Relaxed structures: Fm-3m TmN(100) on R-3c Ga2O3(10-11)

4 cells of TmN(100) on 2 of Ga2O3(10-11), with [001] along [1-210]; the film is strained by +4.4% and −1.6% in the plane and −0.2% along its normal. The learned potential PET-MAD placed the film on the substrate, for up to three pairs of terminations. DFT then relaxed up to 6 Å on each side of the interface, with the rest of the substrate held and the rest of the film rigid, and the same atoms of each slab alone.

The interface (36 Ga, 40 N, 54 O and 40 Tm atoms), relaxed in r2SCAN+rVV10:
170
Lattice="4.9855 0 0 0 9.3991 0 0 0 56" pbc="T T F"
O 1.039 4.528 7.071
O 3.531 9.228 7.071
Ga 2.547 3.928 7.815
Ga 0.054 8.627 7.815
O 3.785 2.564 7.923
O 1.293 7.264 7.923
Ga 2.792 0.969 8.279
Ga 0.299 5.668 8.279
O 0.962 0.725 8.562
O 3.454 5.424 8.562
O 1.707 3.15 9.378
O 4.2 7.849 9.378
Ga 0.027 2.318 9.477
Ga 2.52 7.018 9.477
O 3.581 0.952 10.042
O 1.088 5.652 10.042
Ga 2.489 4.293 10.625
Ga 4.981 8.993 10.625
O 4.247 3.575 10.817
O 1.755 8.275 10.817
O 0.776 1.322 11.284
O 3.269 6.022 11.284
Ga 2.5 0.604 11.64
Ga 0.008 5.304 11.64
O 1.485 3.942 12.16
O 3.978 8.642 12.16
Ga 0 2.582 12.534
Ga 2.493 7.282 12.534
O 3.249 1.837 12.91
O 0.756 6.537 12.91
O 4.229 4.328 13.348
O 1.736 9.028 13.348
Ga 2.493 3.583 13.724
Ga 0 8.283 13.724
O 0.98 2.238 14.157
O 3.473 6.938 14.157
Ga 2.493 0.894 14.589
Ga 0 5.593 14.589
O 4.229 0.149 14.965
O 1.736 4.848 14.965
O 3.249 2.64 15.404
O 0.756 7.339 15.404
Ga 0 1.895 15.779
Ga 2.493 6.594 15.779
O 1.513 0.55 16.212
O 4.005 5.249 16.212
Ga 2.493 3.905 16.644
Ga 0 8.604 16.644
O 0.756 3.159 17.02
O 3.249 7.859 17.02
O 4.229 0.951 17.459
O 1.736 5.65 17.459
Ga 2.493 0.206 17.834
Ga 0 4.905 17.834
O 3.473 3.561 18.267
O 0.98 8.26 18.267
Ga 0 2.216 18.699
Ga 2.493 6.915 18.699
O 1.736 1.471 19.075
O 4.229 6.17 19.075
O 0.756 3.962 19.514
O 3.249 8.661 19.514
Ga 2.477 3.174 19.848
Ga 0.023 7.947 19.885
O 3.974 1.863 20.304
O 1.475 6.58 20.292
Ga 4.923 5.216 20.706
Ga 2.553 0.445 20.899
O 3.182 4.482 21.06
O 0.835 9.13 21.181
O 4.141 6.933 21.523
O 1.726 2.152 21.691
Ga 4.916 1.618 21.92
Ga 2.409 6.22 21.917
O 0.958 4.871 22.289
O 3.743 0.221 22.487
Ga 2.487 3.573 22.762
Ga 4.875 8.085 22.783
O 4.22 2.958 23.027
O 1.597 7.424 23.161
O 3.184 5.324 23.663
Ga 4.942 4.475 23.854
O 1.651 3.316 24.44
O 4.132 7.637 24.541
Ga 2.146 6.633 24.751
O 2.03 0.03 25.042
O 4.578 1.537 25.101
Ga 1.428 1.735 25.236
O 0.65 5.512 25.202
Ga 3.882 9.278 25.259
Tm 1.8 4.363 26.848
Tm 4.378 6.593 26.778
N 2.077 6.777 26.848
N 1.773 2.033 27.139
Tm 4.18 2.106 27.18
N 4.12 4.321 27.171
Tm 1.717 8.991 27.188
N 4.293 9.009 27.16
N 1.757 4.382 29.394
Tm 4.281 4.404 29.404
Tm 1.788 6.663 29.428
N 4.38 6.698 29.408
N 1.807 9.034 29.444
Tm 4.252 9.017 29.432
Tm 1.734 2.04 29.451
N 4.306 1.995 29.462
N 1.785 2.003 31.793
Tm 4.278 2.003 31.793
Tm 1.785 4.353 31.793
N 4.278 4.353 31.793
N 1.785 6.703 31.793
Tm 4.278 6.703 31.793
Tm 1.785 9.053 31.793
N 4.278 9.053 31.793
Tm 1.785 2.003 34.175
N 4.278 2.003 34.175
N 1.785 4.353 34.175
Tm 4.278 4.353 34.175
Tm 1.785 6.703 34.175
N 4.278 6.703 34.175
N 1.785 9.053 34.175
Tm 4.278 9.053 34.175
N 1.785 2.003 36.558
Tm 4.278 2.003 36.558
Tm 1.785 4.353 36.558
N 4.278 4.353 36.558
N 1.785 6.703 36.558
Tm 4.278 6.703 36.558
Tm 1.785 9.053 36.558
N 4.278 9.053 36.558
Tm 1.785 2.003 38.941
N 4.278 2.003 38.941
N 1.785 4.353 38.941
Tm 4.278 4.353 38.941
Tm 1.785 6.703 38.941
N 4.278 6.703 38.941
N 1.785 9.053 38.941
Tm 4.278 9.053 38.941
N 1.785 2.003 41.323
Tm 4.278 2.003 41.323
Tm 1.785 4.353 41.323
N 4.278 4.353 41.323
N 1.785 6.703 41.323
Tm 4.278 6.703 41.323
Tm 1.785 9.053 41.323
N 4.278 9.053 41.323
Tm 1.785 2.003 43.705
N 4.278 2.003 43.705
N 1.785 4.353 43.705
Tm 4.278 4.353 43.705
Tm 1.785 6.703 43.705
N 4.278 6.703 43.705
N 1.785 9.053 43.705
Tm 4.278 9.053 43.705
N 1.778 2.004 46.206
Tm 4.283 2.001 46.185
Tm 1.79 4.35 46.185
N 4.271 4.354 46.206
N 1.778 6.704 46.206
Tm 4.283 6.7 46.185
Tm 1.79 9.05 46.185
N 4.271 9.053 46.206
N 4.273 2.001 48.541
N 1.781 4.351 48.541
N 4.273 6.701 48.541
N 1.781 9.05 48.541
Tm 1.785 1.999 48.587
Tm 4.277 4.349 48.587
Tm 1.785 6.699 48.587
Tm 4.277 9.049 48.587

The strained slab of Fm-3m TmN(100) alone (40 N and 40 Tm atoms), relaxed in r2SCAN+rVV10:
80
Lattice="4.9855 0 0 0 9.3991 0 0 0 35.84" pbc="T T F"
N 1.75 2.05 7.305
Tm 4.249 2.049 7.275
Tm 1.756 4.399 7.275
N 4.243 4.399 7.305
N 1.75 6.749 7.305
Tm 4.249 6.749 7.275
Tm 1.756 9.099 7.275
N 4.243 9.099 7.305
Tm 1.755 2.049 9.586
N 4.247 2.05 9.569
N 1.754 4.399 9.569
Tm 4.248 4.399 9.586
Tm 1.755 6.749 9.586
N 4.247 6.749 9.569
N 1.754 9.099 9.569
Tm 4.248 9.099 9.586
N 1.754 2.05 11.964
Tm 4.247 2.05 11.964
Tm 1.754 4.399 11.964
N 4.247 4.399 11.964
N 1.754 6.749 11.964
Tm 4.247 6.749 11.964
Tm 1.754 9.099 11.964
N 4.247 9.099 11.964
Tm 1.754 2.05 14.346
N 4.247 2.05 14.346
N 1.754 4.399 14.346
Tm 4.247 4.399 14.346
Tm 1.754 6.749 14.346
N 4.247 6.749 14.346
N 1.754 9.099 14.346
Tm 4.247 9.099 14.346
N 1.754 2.05 16.729
Tm 4.247 2.05 16.729
Tm 1.754 4.399 16.729
N 4.247 4.399 16.729
N 1.754 6.749 16.729
Tm 4.247 6.749 16.729
Tm 1.754 9.099 16.729
N 4.247 9.099 16.729
Tm 1.754 2.05 19.111
N 4.247 2.05 19.111
N 1.754 4.399 19.111
Tm 4.247 4.399 19.111
Tm 1.754 6.749 19.111
N 4.247 6.749 19.111
N 1.754 9.099 19.111
Tm 4.247 9.099 19.111
N 1.754 2.05 21.494
Tm 4.247 2.05 21.494
Tm 1.754 4.399 21.494
N 4.247 4.399 21.494
N 1.754 6.749 21.494
Tm 4.247 6.749 21.494
Tm 1.754 9.099 21.494
N 4.247 9.099 21.494
Tm 1.754 2.05 23.876
N 4.247 2.05 23.876
N 1.754 4.399 23.876
Tm 4.247 4.399 23.876
Tm 1.754 6.749 23.876
N 4.247 6.749 23.876
N 1.754 9.099 23.876
Tm 4.247 9.099 23.876
Tm 4.252 2.047 26.355
N 1.748 2.05 26.376
Tm 1.76 4.397 26.355
N 4.24 4.4 26.376
Tm 4.252 6.747 26.355
N 1.748 6.75 26.376
Tm 1.76 9.096 26.355
N 4.24 9.1 26.376
N 4.243 2.047 28.712
N 1.75 4.397 28.712
N 4.243 6.747 28.712
N 1.75 9.097 28.712
Tm 1.754 2.046 28.758
Tm 4.247 4.396 28.758
Tm 1.754 6.745 28.758
Tm 4.247 9.095 28.758
